Relaxed surfaces of FeOF (P42/m)

Miller indices refer to the conventional cell with roughly a = 6.6 Å, c = 3.1 Å. A slab's termination, or an adsorbate's site, needn't be the most stable one. Unless it was free, the lattice is the bulk crystal's, which may come from another functional.

A (100) slab (8 F, 8 Fe and 8 O atoms), relaxed in r2SCAN+U:
24
Lattice="3.0382 0 0 0 6.567 0 0 0 26.5682" pbc="T T F"
F 1.519 1.704 7.073
F 0 3.676 8.171
O 0 6.171 8.21
Fe 0 1.526 8.348
Fe 1.519 5.057 8.548
O 1.519 1.67 9.601
O 1.519 4.864 10.38
Fe 1.519 1.495 11.456
Fe 0 5.021 11.574
O 0 0.325 11.69
F 0 2.929 11.695
F 1.519 4.828 12.973
F 1.519 1.739 13.595
F 0 3.638 14.873
O 0 6.242 14.878
Fe 0 1.546 14.994
Fe 1.519 5.072 15.112
O 1.519 1.703 16.188
O 1.519 4.897 16.967
Fe 1.519 1.51 18.02
Fe 0 5.041 18.22
O 0 0.396 18.358
F 0 2.891 18.397
F 1.519 4.863 19.496

A (130) slab (20 F, 20 Fe and 20 O atoms), relaxed in r2SCAN+U:
60
Lattice="3.0382 0 0 0 20.7667 0 0 0 27.5867" pbc="T T F"
F 0 16.623 6.95
F 1.519 0.424 7.414
Fe 1.519 17.64 7.774
O 0 18.848 7.969
Fe 0 20.645 8.577
F 0 2.011 9.062
F 1.519 6.717 9.497
O 1.519 16.805 9.471
O 1.519 20.476 9.838
Fe 1.519 3.191 9.863
O 0 4.357 9.895
Fe 0 6.132 10.642
Fe 0 16.805 10.659
F 0 8.189 11.224
O 0 18.515 11.326
F 1.519 12.965 11.517
Fe 1.519 19.717 11.516
O 1.519 2.452 11.557
F 1.519 16.035 11.844
O 1.519 5.849 11.872
O 0 10.575 11.943
Fe 1.519 9.398 12.005
F 0 0.194 12.221
Fe 0 2.233 12.738
Fe 0 12.348 12.653
F 0 14.354 13.341
O 0 3.948 13.483
Fe 1.519 5.148 13.589
F 1.519 19.183 13.583
O 1.519 8.721 13.704
O 1.519 12.046 13.882
F 1.519 1.584 14.004
Fe 1.519 15.618 13.997
O 0 16.819 14.104
F 0 6.412 14.245
Fe 0 18.534 14.849
Fe 0 8.419 14.933
F 0 20.572 15.365
O 0 10.192 15.643
Fe 1.519 11.368 15.582
F 1.519 4.731 15.743
O 1.519 14.918 15.715
O 1.519 18.315 16.03
Fe 1.519 1.05 16.071
F 1.519 7.802 16.07
O 0 2.252 16.261
F 0 12.578 16.363
Fe 0 3.961 16.927
Fe 0 14.634 16.944
O 1.519 0.291 17.748
O 0 16.41 17.692
Fe 1.519 17.576 17.724
O 1.519 3.962 18.116
F 1.519 14.049 18.09
F 0 18.756 18.525
Fe 0 0.122 19.01
O 0 1.919 19.617
Fe 1.519 3.127 19.812
F 1.519 20.343 20.173
F 0 4.144 20.637

A (310) slab (20 F, 20 Fe and 20 O atoms), relaxed in r2SCAN+U:
60
Lattice="3.0382 0 0 0 20.7667 0 0 0 29.1026" pbc="T T F"
F 1.519 17.467 7.072
Fe 0 17.448 8.384
O 0 15.6 8.782
F 1.519 11.023 9.177
Fe 1.519 14.658 9.507
O 1.519 18.036 9.454
F 0 13.244 9.571
Fe 0 11.272 10.443
O 0 9.413 10.938
F 0 19.849 11.048
F 1.519 4.772 11.187
O 1.519 15.101 11.28
Fe 1.519 18.569 11.273
F 0 7.014 11.622
Fe 1.519 8.457 11.596
O 1.519 11.831 11.57
O 0 17.456 11.868
Fe 0 5.027 12.437
Fe 0 15.677 12.361
O 0 3.213 13.029
F 0 13.698 13.151
F 1.519 19.391 13.278
O 1.519 8.836 13.399
Fe 1.519 12.278 13.384
O 1.519 5.603 13.577
Fe 1.519 2.281 13.742
F 0 0.833 13.784
F 1.519 15.91 13.76
O 0 11.222 13.956
Fe 0 9.427 14.468
Fe 0 19.646 14.635
O 0 17.851 15.147
F 0 7.473 15.319
F 1.519 13.163 15.343
Fe 1.519 6.026 15.36
O 1.519 2.703 15.526
Fe 1.519 16.796 15.718
O 1.519 20.238 15.704
F 1.519 9.682 15.825
F 0 15.376 15.951
O 0 5.094 16.073
Fe 0 3.28 16.666
Fe 0 13.396 16.742
O 0 11.618 17.234
F 0 1.293 17.48
O 1.519 17.242 17.532
Fe 1.519 20.616 17.506
Fe 1.519 10.504 17.83
O 1.519 13.972 17.823
F 1.519 3.535 17.915
F 0 9.224 18.055
O 0 19.661 18.165
Fe 0 17.801 18.659
F 0 15.83 19.532
O 1.519 11.038 19.649
Fe 1.519 14.416 19.596
F 1.519 18.051 19.926
O 0 13.473 20.321
Fe 0 11.626 20.719
F 1.519 11.606 22.031

A (120) slab (16 F, 16 Fe and 16 O atoms), relaxed in r2SCAN+U:
48
Lattice="3.0382 0 0 0 14.6843 0 0 0 28.6703" pbc="T T F"
F 0 10.058 6.975
Fe 1.519 10.956 7.928
F 1.519 14.527 8.074
O 0 12.126 8.284
Fe 0 13.817 9.146
O 1.519 9.898 9.497
F 0 1.173 9.934
O 1.519 13.468 10.369
Fe 0 9.727 10.672
Fe 1.519 2.236 10.883
F 1.519 5.799 11.035
O 0 3.391 11.06
O 0 11.324 11.577
F 1.519 8.792 11.733
Fe 1.519 12.489 11.93
Fe 0 5.025 12.082
O 1.519 1.277 12.465
F 0 13.629 12.793
F 0 6.928 13.018
O 1.519 4.538 13.236
Fe 0 0.884 13.601
Fe 1.519 8.105 13.812
F 1.519 11.69 13.909
O 0 9.282 14.071
O 0 2.465 14.599
F 1.519 0.058 14.761
Fe 1.519 3.642 14.859
Fe 0 10.863 15.069
O 1.519 7.209 15.435
F 0 4.819 15.652
F 0 12.803 15.877
O 1.519 10.47 16.205
Fe 0 6.723 16.588
Fe 1.519 13.943 16.741
F 1.519 2.955 16.937
O 0 0.424 17.093
F 1.519 5.949 17.635
O 0 8.357 17.61
Fe 1.519 9.511 17.787
Fe 0 2.02 17.998
O 1.519 12.964 18.301
F 0 10.575 18.736
O 1.519 1.849 19.174
Fe 0 12.615 19.524
O 0 14.306 20.386
F 1.519 11.905 20.596
Fe 1.519 0.791 20.742
F 0 1.69 21.695
